Relaxed surfaces of Te2AsNi2 (P63mc)

Miller indices refer to the conventional cell with roughly a = 7.5 Å, c = 16.2 Å. A slab's termination, or an adsorbate's site, needn't be the most stable one. Unless it was free, the lattice is the bulk crystal's, which may come from another functional.

A (0001) slab with C added as an adsorbate (8 As, 1 C, 16 Ni and 16 Te atoms), relaxed in RPBE with the first 28 atoms held:
41
Lattice="7.5284 0 0 -3.7642 6.5198 0 0 0 27.8167" pbc="T T F"
Te 3.764 2.173 5.83
Te 0 2.156 5.868
Te -1.897 5.442 5.868
Te 1.897 5.442 5.868
Ni 3.764 0.055 7.235
Ni 1.93 3.232 7.235
Ni 5.599 3.232 7.235
Ni 0 0 7.256
As 1.906 1.101 8.538
As 5.622 1.101 8.538
Te 0 4.347 8.521
As 3.764 4.318 8.538
Ni 0 0 9.747
Ni 3.764 0.109 9.838
Ni 1.976 3.205 9.838
Ni 5.552 3.205 9.838
As 3.764 2.173 11.006
Te 0 2.142 11.133
Te -1.909 5.449 11.133
Te 1.909 5.449 11.133
Te 1.877 1.083 14.197
Te 5.652 1.083 14.197
Te 0 4.347 14.184
Te 3.764 4.353 14.197
Ni 0 0 15.549
Ni -1.839 3.285 15.545
Ni 1.839 3.285 15.545
Ni 0 6.47 15.545
As 0 2.138 16.764
As -1.868 5.433 16.783
As 1.868 5.433 16.783
Te 3.764 2.204 16.897
Ni 3.764 6.46 18.061
Ni -1.56 3.428 18.18
Ni 1.56 3.428 18.18
Ni 0 6.396 18.163
C 0 4.322 18.868
Te 3.764 4.315 19.44
Te 1.787 1.094 19.492
Te 5.742 1.094 19.492
As 0 5.378 20.382

A (0001) slab with C added as an adsorbate (8 As, 1 C, 16 Ni and 16 Te atoms), relaxed in RPBE with the first 28 atoms held:
41
Lattice="7.5284 0 0 -3.7642 6.5198 0 0 0 27.8167" pbc="T T F"
Te 3.764 2.173 5.83
Te 0 2.156 5.868
Te -1.897 5.442 5.868
Te 1.897 5.442 5.868
Ni 3.764 0.055 7.235
Ni 1.93 3.232 7.235
Ni 5.599 3.232 7.235
Ni 0 0 7.256
As 1.906 1.101 8.538
As 5.622 1.101 8.538
Te 0 4.347 8.521
As 3.764 4.318 8.538
Ni 0 0 9.747
Ni 3.764 0.109 9.838
Ni 1.976 3.205 9.838
Ni 5.552 3.205 9.838
As 3.764 2.173 11.006
Te 0 2.142 11.133
Te -1.909 5.449 11.133
Te 1.909 5.449 11.133
Te 1.877 1.083 14.197
Te 5.652 1.083 14.197
Te 0 4.347 14.184
Te 3.764 4.353 14.197
Ni 0 0 15.549
Ni -1.839 3.285 15.545
Ni 1.839 3.285 15.545
Ni 0 6.47 15.545
As 1.898 5.541 16.736
As 0.009 2.196 16.831
Te 3.744 2.15 16.879
As -1.858 5.363 16.961
Ni 1.786 3.552 17.954
Ni 3.794 6.464 18.085
Ni -1.772 3.155 18.243
Ni 0.058 6.337 18.201
Te 5.719 0.936 19.551
As 0.06 4.036 19.583
C 1.715 2.891 19.741
Te 1.844 0.703 19.773
Te 3.578 4.12 19.783

A (0001) slab (8 As, 16 Ni and 16 Te atoms), relaxed in RPBE with the first 28 atoms held:
40
Lattice="7.5284 0 0 -3.7642 6.5198 0 0 0 27.8167" pbc="T T F"
Te 3.764 2.173 5.83
Te 0 2.156 5.868
Te -1.897 5.442 5.868
Te 1.897 5.442 5.868
Ni 3.764 0.055 7.235
Ni 1.93 3.232 7.235
Ni 5.599 3.232 7.235
Ni 0 0 7.256
As 1.906 1.101 8.538
As 5.622 1.101 8.538
Te 0 4.347 8.521
As 3.764 4.318 8.538
Ni 0 0 9.747
Ni 3.764 0.109 9.838
Ni 1.976 3.205 9.838
Ni 5.552 3.205 9.838
As 3.764 2.173 11.006
Te 0 2.142 11.133
Te -1.909 5.449 11.133
Te 1.909 5.449 11.133
Te 1.877 1.083 14.197
Te 5.652 1.083 14.197
Te 0 4.347 14.184
Te 3.764 4.353 14.197
Ni 0 0 15.549
Ni -1.839 3.285 15.545
Ni 1.839 3.285 15.545
Ni 0 6.47 15.545
As 0 2.204 16.891
Te 3.764 2.177 16.851
As -1.852 5.417 16.886
As 1.852 5.417 16.886
Ni -1.801 3.308 18.143
Ni 1.801 3.308 18.143
Ni 0 6.435 18.142
Ni 3.764 6.513 18.058
As 0 4.354 19.299
Te 1.852 1.072 19.482
Te 5.677 1.072 19.482
Te 3.764 4.376 19.485

A (0001) slab with CH3 added as an adsorbate (8 As, 1 C, 3 H, 16 Ni and 16 Te atoms), relaxed in RPBE with the first 28 atoms held:
44
Lattice="7.5284 0 0 -3.7642 6.5198 0 0 0 27.8167" pbc="T T F"
Te 3.764 2.173 5.83
Te 0 2.156 5.868
Te -1.897 5.442 5.868
Te 1.897 5.442 5.868
Ni 3.764 0.055 7.235
Ni 1.93 3.232 7.235
Ni 5.599 3.232 7.235
Ni 0 0 7.256
As 1.906 1.101 8.538
As 5.622 1.101 8.538
Te 0 4.347 8.521
As 3.764 4.318 8.538
Ni 0 0 9.747
Ni 3.764 0.109 9.838
Ni 1.976 3.205 9.838
Ni 5.552 3.205 9.838
As 3.764 2.173 11.006
Te 0 2.142 11.133
Te -1.909 5.449 11.133
Te 1.909 5.449 11.133
Te 1.877 1.083 14.197
Te 5.652 1.083 14.197
Te 0 4.347 14.184
Te 3.764 4.353 14.197
Ni 0 0 15.549
Ni -1.839 3.285 15.545
Ni 1.839 3.285 15.545
Ni 0 6.47 15.545
As 0 2.167 16.811
As -1.888 5.437 16.811
As 1.888 5.437 16.811
Te 3.764 2.173 16.853
Ni 0 0 18.053
Ni -1.825 3.293 18.152
Ni 1.825 3.293 18.152
Ni 0 6.454 18.152
As 0 4.347 19.188
Te 1.845 1.066 19.472
Te 5.683 1.066 19.472
Te 3.764 4.389 19.472
C 0 4.347 21.194
H 0 3.308 21.542
H -0.899 4.866 21.542
H 0.899 4.866 21.542
